Relaxed structures from a DFT study of the etch step (*Ge)2(*GeH)GeH + HF(g) + H2O(g) → (*Ge)2(*GeH)GeF + H2(g) + H2O(g) (HF replacing H, with H2O as the proton's relay) on Ge(100)-(2×1), with one H on each dimer atom

They can include metastable forms, forms that only their symmetry keeps from distorting, and reference structures, such as a clean host or a free molecule. Many lattices were held, and may come from another functional. Learned potentials proposed many of the starting structures, and made any amorphous part.

A slab (1 F, 56 Ge, 27 H and 1 O atoms), relaxed in r2SCAN+rVV10 with the first 32 atoms held:
85
Lattice="11.3135 0 0 0 11.3135 0 0 0 25" pbc="T T F"
H 3.677 0.849 6.007
H 9.331 0.846 6
H 4.808 1.98 6.007
H 10.467 1.982 6
H 0.846 3.674 6
H 6.505 3.677 6.007
H 1.982 4.811 6
H 7.637 4.808 6.007
H 3.674 6.503 6
H 9.334 6.505 6.007
H 4.811 7.639 6
H 10.465 7.637 6.007
H 0.849 9.334 6.007
H 6.503 9.331 6
H 1.98 10.465 6.007
H 7.639 10.467 6
Ge 2.828 0 6.937
Ge 8.485 0 6.937
Ge 0 2.828 6.937
Ge 5.657 2.828 6.937
Ge 2.828 5.657 6.937
Ge 8.485 5.657 6.937
Ge 0 8.485 6.937
Ge 5.657 8.485 6.937
Ge 1.414 1.414 8.352
Ge 7.071 1.414 8.352
Ge 4.243 4.243 8.352
Ge 9.899 4.243 8.352
Ge 1.414 7.071 8.352
Ge 7.071 7.071 8.352
Ge 4.243 9.899 8.352
Ge 9.899 9.899 8.352
Ge 11.292 0.02 9.763
Ge 8.51 2.803 9.764
Ge 2.804 2.854 9.763
Ge 0.02 5.635 9.762
Ge 5.636 5.677 9.763
Ge 2.852 8.461 9.764
Ge 8.46 8.509 9.763
Ge 5.676 11.295 9.76
Ge 4.243 1.418 11.094
Ge 7.071 4.239 11.095
Ge 9.899 7.074 11.094
Ge 1.412 9.896 11.095
Ge 9.901 1.41 11.266
Ge 1.412 4.247 11.262
Ge 4.239 7.062 11.264
Ge 7.067 9.903 11.258
Ge 2.826 0.003 12.458
Ge 5.656 2.831 12.469
Ge 8.487 5.652 12.463
Ge 0.007 8.477 12.468
Ge 0.008 2.825 12.726
Ge 2.818 5.66 12.736
Ge 5.647 8.493 12.716
Ge 8.485 11.307 12.728
Ge 1.503 1.337 14.025
Ge 6.989 1.484 14.025
Ge 4.284 4.145 14.027
Ge 9.827 4.318 14.024
Ge 7.166 7.026 14.013
Ge 1.337 7.149 14.04
Ge 9.984 9.815 14.019
Ge 4.156 9.982 14.019
Ge 6.212 5.104 15.192
Ge 5.125 0.522 15.29
Ge 3.356 2.287 15.314
Ge 7.984 3.328 15.294
Ge 10.786 6.182 15.292
Ge 9.028 7.958 15.296
Ge 2.294 9.022 15.286
Ge 0.528 10.789 15.28
O 2.96 5.637 16.577
H 5.514 0.121 16.732
H 11.156 5.804 16.747
H 8.631 8.341 16.739
H 2.676 8.671 16.744
H 0.143 11.173 16.728
H 2.966 2.653 16.757
H 8.338 2.992 16.759
F 5.732 5.568 16.862
H 3.879 5.695 16.886
H 2.45 6.161 17.204
H 5.632 3.301 18.103
H 5.494 2.581 18.241

A slab (1 F, 56 Ge, 27 H and 1 O atoms), relaxed in r2SCAN+rVV10 with the first 32 atoms held:
85
Lattice="11.3135 0 0 0 11.3135 0 0 0 25" pbc="T T F"
H 3.677 0.849 6.007
H 9.331 0.846 6
H 4.808 1.98 6.007
H 10.467 1.982 6
H 0.846 3.674 6
H 6.505 3.677 6.007
H 1.982 4.811 6
H 7.637 4.808 6.007
H 3.674 6.503 6
H 9.334 6.505 6.007
H 4.811 7.639 6
H 10.465 7.637 6.007
H 0.849 9.334 6.007
H 6.503 9.331 6
H 1.98 10.465 6.007
H 7.639 10.467 6
Ge 2.828 0 6.937
Ge 8.485 0 6.937
Ge 0 2.828 6.937
Ge 5.657 2.828 6.937
Ge 2.828 5.657 6.937
Ge 8.485 5.657 6.937
Ge 0 8.485 6.937
Ge 5.657 8.485 6.937
Ge 1.414 1.414 8.352
Ge 7.071 1.414 8.352
Ge 4.243 4.243 8.352
Ge 9.899 4.243 8.352
Ge 1.414 7.071 8.352
Ge 7.071 7.071 8.352
Ge 4.243 9.899 8.352
Ge 9.899 9.899 8.352
Ge 11.294 0.022 9.763
Ge 8.511 2.805 9.763
Ge 2.801 2.854 9.762
Ge 0.021 5.633 9.764
Ge 5.639 5.676 9.764
Ge 2.854 8.461 9.763
Ge 8.46 8.507 9.763
Ge 5.677 11.291 9.761
Ge 4.237 1.413 11.088
Ge 7.077 4.242 11.098
Ge 9.896 7.069 11.095
Ge 1.415 9.897 11.092
Ge 9.901 1.413 11.265
Ge 1.41 4.242 11.267
Ge 4.245 7.067 11.263
Ge 7.069 9.898 11.262
Ge 5.655 2.823 12.452
Ge 8.49 5.654 12.475
Ge -0.001 8.485 12.458
Ge 2.829 11.312 12.461
Ge 11.31 2.829 12.738
Ge 2.826 5.659 12.725
Ge 5.661 8.479 12.73
Ge 8.487 11.308 12.722
Ge 1.495 1.328 14.025
Ge 6.988 1.49 14.009
Ge 4.324 4.16 14.01
Ge 9.826 4.331 14.047
Ge 7.163 6.994 14.038
Ge 1.325 7.148 14.018
Ge 9.973 9.808 14.019
Ge 4.158 9.972 14.022
Ge 5.129 0.525 15.276
Ge 3.364 2.297 15.277
Ge 7.95 3.347 15.279
Ge 6.183 5.119 15.276
Ge 10.791 6.195 15.314
Ge 9.021 7.958 15.311
Ge 2.293 9.009 15.281
Ge 0.524 10.776 15.279
H 5.517 0.158 16.731
H 2.995 2.684 16.732
H 8.315 2.916 16.723
H 5.747 5.495 16.711
H 11.22 5.82 16.746
H 8.64 8.384 16.743
H 2.676 8.629 16.731
H 0.145 11.159 16.73
F 8.543 5.678 17.581
H 7.973 5.151 18.145
H 6.098 4.377 18.603
H 7.181 3.319 18.831
O 6.969 4.245 18.999

A slab (1 F, 56 Ge, 27 H and 1 O atoms), relaxed in r2SCAN+rVV10 with the first 32 atoms held:
85
Lattice="11.3135 0 0 0 11.3135 0 0 0 25" pbc="T T F"
H 3.677 0.849 6.007
H 9.331 0.846 6
H 4.808 1.98 6.007
H 10.467 1.982 6
H 0.846 3.674 6
H 6.505 3.677 6.007
H 1.982 4.811 6
H 7.637 4.808 6.007
H 3.674 6.503 6
H 9.334 6.505 6.007
H 4.811 7.639 6
H 10.465 7.637 6.007
H 0.849 9.334 6.007
H 6.503 9.331 6
H 1.98 10.465 6.007
H 7.639 10.467 6
Ge 2.828 0 6.937
Ge 8.485 0 6.937
Ge 0 2.828 6.937
Ge 5.657 2.828 6.937
Ge 2.828 5.657 6.937
Ge 8.485 5.657 6.937
Ge 0 8.485 6.937
Ge 5.657 8.485 6.937
Ge 1.414 1.414 8.352
Ge 7.071 1.414 8.352
Ge 4.243 4.243 8.352
Ge 9.899 4.243 8.352
Ge 1.414 7.071 8.352
Ge 7.071 7.071 8.352
Ge 4.243 9.899 8.352
Ge 9.899 9.899 8.352
Ge 11.291 0.023 9.762
Ge 8.509 2.805 9.763
Ge 2.804 2.855 9.761
Ge 0.021 5.639 9.761
Ge 5.636 5.678 9.764
Ge 2.852 8.463 9.765
Ge 8.457 8.51 9.763
Ge 5.675 11.291 9.763
Ge 4.237 1.417 11.091
Ge 7.077 4.245 11.096
Ge 9.895 7.072 11.091
Ge 1.418 9.905 11.095
Ge 9.899 1.413 11.263
Ge 1.419 4.253 11.26
Ge 4.249 7.075 11.267
Ge 7.053 9.888 11.265
Ge 2.836 0 12.469
Ge 5.661 2.824 12.455
Ge 8.481 5.667 12.47
Ge 11.308 8.491 12.454
Ge 0.007 2.837 12.714
Ge 2.838 5.665 12.731
Ge 8.472 11.304 12.709
Ge 5.648 8.478 12.757
Ge 1.491 1.345 14.01
Ge 6.987 1.479 14.01
Ge 4.341 4.162 14.021
Ge 9.828 4.322 14.009
Ge 1.337 7.171 14.018
Ge 9.96 9.816 14.008
Ge 7.148 6.981 14.054
Ge 4.153 9.981 14.05
Ge 5.131 0.528 15.3
Ge 3.362 2.298 15.279
Ge 7.985 3.32 15.264
Ge 6.233 5.081 15.29
Ge 10.784 6.194 15.273
Ge 9.011 7.962 15.3
Ge 2.253 9.064 15.287
Ge 0.487 10.815 15.262
F 5.066 7.894 16.464
H 2.979 2.709 16.728
H 8.368 2.937 16.713
H 11.195 5.812 16.723
H 4.418 7.247 16.743
H 0.105 11.197 16.711
H 5.516 0.167 16.752
H 5.901 5.369 16.764
H 8.656 8.345 16.753
H 2.543 8.73 16.767
H 3.499 5.229 16.898
H 2.403 6.314 16.886
O 3.309 6.137 17.169
